Relaxed point defects in HfTi5C4 (C2/m)

Each is one defect in a periodic cell, named by the atoms that it adds and removes. Nearby atoms may have rearranged, and its site needn't be the most stable one. Unless it was free, the lattice is the bulk crystal's, which may come from another functional.

One interstitial Fe atom (C32FeHf8Ti40), relaxed in PBEsol with the lattice free:
81
Lattice="-13.468 0 0.0395 15.0642 -6.2181 -6.0029 -30.1283 -0.0001 12.0058" pbc="T T T"
C 1.184 -4.678 -4.358
Ti 3.279 -4.733 -4.009
Ti -5.829 -4.636 -2.998
Ti 0.77 -3.114 -2.966
Ti -8.46 -3.142 -1.952
Ti -1.736 -4.674 -1.904
C 0.331 -4.662 -1.553
C -6.339 -3.115 -1.608
Ti -4.267 -3.107 -0.859
Ti -11.121 -4.589 -0.789
Ti -11.026 -1.561 -0.836
C -8.938 -4.73 -0.693
C -2.195 -3.109 -0.563
C -8.926 -1.572 -0.61
Hf -6.713 -4.673 -0.028
Hf -6.739 -1.568 -0.025
Hf -0.021 -0.005 0.006
Hf -13.499 -3.096 0.07
C -4.546 -4.668 0.6
C -4.561 -1.559 0.578
C -11.291 -0.005 0.582
C -11.294 -3.076 0.668
Ti -9.2 -3.123 0.845
Ti -9.178 -0.005 0.819
Ti -2.471 -4.659 0.893
Ti -2.484 -1.551 0.88
C -7.121 -3.133 1.547
C -13.869 -4.66 1.647
C -13.88 -1.551 1.645
C -7.121 -0.005 1.551
Ti -5.026 -3.117 1.921
Ti -5.027 -0.005 1.913
Ti -11.773 -4.648 1.984
Ti -11.785 -1.496 1.994
Ti -7.543 -4.672 2.961
Ti -14.294 -3.115 3.037
Ti -20.894 -1.593 3.004
Ti -14.19 -0.005 3.067
Ti -9.629 -0.005 3.775
Ti -16.797 -4.667 4.089
Ti -23.524 -3.087 4.051
Ti -16.8 -1.555 4.099
Fe -11.586 -0.005 4.071
C -14.706 -4.67 4.435
C -21.403 -3.114 4.395
C -21.18 -0.005 4.431
C -14.733 -1.567 4.45
Ti -19.331 -3.122 5.144
Ti -26.09 -4.669 5.167
Ti -26.185 -1.641 5.214
Ti -19.27 -0.005 5.18
C -24.002 -1.499 5.31
C -23.99 -4.657 5.393
C -17.26 -3.12 5.44
C -17.227 -0.005 5.455
Hf -21.803 -4.661 5.978
Hf -21.777 -1.556 5.975
Hf -28.563 -3.133 6.072
Hf -28.553 -0.005 6.081
C -19.625 -4.67 6.581
C -19.61 -1.561 6.603
C -26.358 -3.154 6.671
C -26.371 -0.005 6.697
Ti -24.264 -3.106 6.848
Ti -24.249 -0.005 6.776
Ti -17.548 -4.678 6.883
Ti -17.535 -1.57 6.896
C -22.185 -3.096 7.55
C -28.933 -1.569 7.65
C -22.193 -0.005 7.552
Ti -20.09 -3.112 7.924
Ti -20.098 -0.005 7.939
Ti -26.837 -1.581 7.987
Ti -22.607 -1.557 8.964
Ti -29.353 -0.005 9.037
Ti -31.861 -1.562 10.092
Ti -38.574 -0.005 10.06
C -29.77 -1.559 10.438
C -36.484 -0.005 10.401
Ti -34.409 -0.005 11.138
C -32.329 -0.005 11.429
